Relaxed point defects in FeTcV2 (Fm-3m)

Each is one defect in a periodic cell, named by the atoms that it adds and removes. Nearby atoms may have rearranged, and its site needn't be the most stable one. Unless it was free, the lattice is the bulk crystal's, which may come from another functional.

One V vacancy (Fe16Tc16V31, net moment 12.7 μB), relaxed in r2SCAN:
63
Lattice="-5.9359 5.9359 -5.9359 5.9359 5.9359 -5.9359 5.9359 -5.9359 -5.9359" pbc="T T T"
V 4.459 4.459 -16.323
Tc 2.972 2.972 -14.84
V 4.471 4.471 -13.375
V 1.484 1.484 -13.331
V 4.445 1.483 -13.349
V 1.483 4.445 -13.349
Fe 0.014 0.014 -11.858
Tc 2.948 0.02 -11.852
Fe 5.942 0.003 -11.869
Tc 0.02 2.948 -11.852
Fe 2.954 2.954 -11.858
Tc 5.937 2.972 -11.876
Fe 8.897 2.965 -11.869
Fe 0.003 5.942 -11.869
Tc 2.972 5.937 -11.876
Fe 2.965 8.897 -11.869
V 1.484 -1.459 -10.388
V 4.445 -1.477 -10.389
V -1.459 1.484 -10.388
V 4.427 1.484 -10.388
V 7.42 1.484 -10.388
V -1.477 4.445 -10.389
V 1.484 4.427 -10.388
V 4.445 4.445 -10.387
V 1.484 7.42 -10.388
Tc 2.972 -2.969 -8.9
Tc 0.02 0.02 -8.924
Fe 2.954 0.014 -8.918
Tc 5.937 -0.004 -8.9
Fe 8.897 0.003 -8.907
Tc 2.948 2.948 -8.924
Tc -2.969 2.972 -8.9
Fe 0.014 2.954 -8.918
Fe 5.942 2.965 -8.907
Tc -0.004 5.937 -8.9
Fe 2.965 5.942 -8.907
Tc 5.932 5.932 -8.905
Fe 0.003 8.897 -8.907
V 4.459 -4.451 -7.413
V 1.483 -1.477 -7.427
V 4.471 -1.503 -7.401
V -1.477 1.483 -7.427
V 1.484 1.484 -7.445
V 4.445 1.485 -7.427
V 7.42 1.484 -7.42
V 1.485 4.445 -7.427
V 4.433 4.433 -7.439
V -4.451 4.459 -7.413
V -1.503 4.471 -7.401
V 1.484 7.42 -7.42
Fe 0.003 0.003 -5.929
Tc 2.972 -0.004 -5.935
Tc -0.004 2.972 -5.935
Fe 2.965 2.965 -5.929
Tc 5.932 2.967 -5.94
Tc 2.967 5.932 -5.94
V 1.484 -1.484 -4.452
V -1.484 1.484 -4.452
V 1.484 1.484 -4.452
V 4.452 1.484 -4.452
V 1.484 4.452 -4.452
Fe 2.965 0.003 -2.974
Fe 0.003 2.965 -2.974

One Tc vacancy (Fe16Tc15V32, net moment 9.9 μB), relaxed in r2SCAN:
63
Lattice="-5.9359 5.9359 -5.9359 5.9359 5.9359 -5.9359 5.9359 -5.9359 -5.9359" pbc="T T T"
V 4.454 4.454 -13.355
Tc 2.968 0.006 -11.866
Tc 0.006 2.968 -11.866
Fe 2.968 2.968 -11.861
Tc 5.93 2.968 -11.866
Tc 2.968 5.93 -11.866
V 1.513 1.513 -10.359
V 4.423 1.513 -10.359
V 7.419 1.482 -10.39
V 1.513 4.423 -10.359
V 4.423 4.423 -10.359
V 1.482 7.419 -10.39
Tc 0.006 0.006 -8.904
Fe 2.968 0.011 -8.904
Tc 5.93 0.006 -8.904
Fe 8.904 0 -8.904
Fe 0.011 2.968 -8.904
Fe 5.925 2.968 -8.904
Tc 0.006 5.93 -8.904
Fe 2.968 5.925 -8.904
Tc 5.93 5.93 -8.904
Fe 0 8.904 -8.904
V 1.482 -1.483 -7.418
V 4.454 -1.483 -7.418
V 7.418 -1.482 -7.419
V -1.483 1.482 -7.418
V 1.513 1.513 -7.449
V 4.423 1.513 -7.449
V 7.419 1.482 -7.418
V 1.513 4.423 -7.449
V 4.423 4.423 -7.449
V -1.483 4.454 -7.418
V -1.482 7.418 -7.419
V 1.482 7.419 -7.418
Fe 2.968 -2.968 -5.936
Fe 0 0 -5.936
Tc 2.968 0.006 -5.942
Fe 5.936 0 -5.936
Fe -2.968 2.968 -5.936
Tc 0.006 2.968 -5.942
Fe 2.968 2.968 -5.946
Tc 5.93 2.968 -5.942
Fe 0 5.936 -5.936
Tc 2.968 5.93 -5.942
V 4.453 -4.454 -4.454
V 1.483 -1.482 -4.454
V 4.453 -1.482 -4.454
V -1.482 1.483 -4.454
V 1.482 1.482 -4.453
V 4.454 1.482 -4.453
V -4.454 4.453 -4.454
V -1.482 4.453 -4.454
V 1.482 4.454 -4.453
V 4.454 4.454 -4.453
Tc 2.968 -2.968 -2.968
Fe 2.968 0 -2.968
Tc -2.968 2.968 -2.968
Fe 0 2.968 -2.968
Tc 2.968 2.968 -2.968
V 1.483 -1.482 -1.482
V -1.482 1.483 -1.482
V 1.482 1.482 -1.483
Fe 0 0 0

One Fe vacancy (Fe15Tc16V32, net moment 9.3 μB), relaxed in r2SCAN:
63
Lattice="-5.9359 5.9359 -5.9359 5.9359 5.9359 -5.9359 5.9359 -5.9359 -5.9359" pbc="T T T"
V 4.448 4.448 -13.354
Fe 2.964 2.964 -11.872
Tc 5.936 2.968 -11.872
Tc 2.968 5.936 -11.872
V 1.461 1.461 -10.411
V 4.453 1.488 -10.384
V 7.418 1.488 -10.384
V 4.448 4.448 -10.389
V 1.488 4.453 -10.384
V 1.488 7.418 -10.384
Tc 0 0 -8.904
Fe 2.964 0 -8.908
Tc 5.936 0 -8.904
Fe 8.908 0 -8.908
Fe 0 2.964 -8.908
Tc 2.968 2.968 -8.904
Fe 5.936 2.972 -8.9
Tc 0 5.936 -8.904
Fe 2.972 5.936 -8.9
Fe 0 8.908 -8.908
V 1.488 -1.488 -7.418
V 4.448 -1.482 -7.424
V 7.424 -1.482 -7.424
V -1.488 1.488 -7.418
V 1.488 1.488 -7.418
V 4.448 1.482 -7.424
V 7.424 1.482 -7.424
V -1.482 4.448 -7.424
V 1.482 4.448 -7.424
V 4.475 4.475 -7.397
V -1.482 7.424 -7.424
V 1.482 7.424 -7.424
Fe 2.972 -2.972 -5.936
Tc 5.936 -2.968 -5.936
Fe 0 0 -5.936
Tc 2.968 0 -5.936
Fe 5.936 0 -5.936
Fe -2.972 2.972 -5.936
Tc 0 2.968 -5.936
Fe 2.972 2.972 -5.936
Tc 5.936 2.968 -5.936
Tc -2.968 5.936 -5.936
Fe 0 5.936 -5.936
Tc 2.968 5.936 -5.936
V 4.475 -4.475 -4.475
V 1.488 -1.488 -4.453
V -1.488 1.488 -4.453
V 1.488 1.488 -4.453
V -4.475 4.475 -4.475
V 4.475 4.475 -4.475
V 4.448 -1.482 -4.448
V 4.448 1.482 -4.448
V -1.482 4.448 -4.448
V 1.482 4.448 -4.448
Tc 2.968 -2.968 -2.968
Tc 0 0 -2.968
Fe 2.964 0 -2.964
Tc -2.968 2.968 -2.968
Fe 0 2.964 -2.964
Tc 2.968 2.968 -2.968
V 1.461 -1.461 -1.461
V -1.461 1.461 -1.461
V 1.461 1.461 -1.461
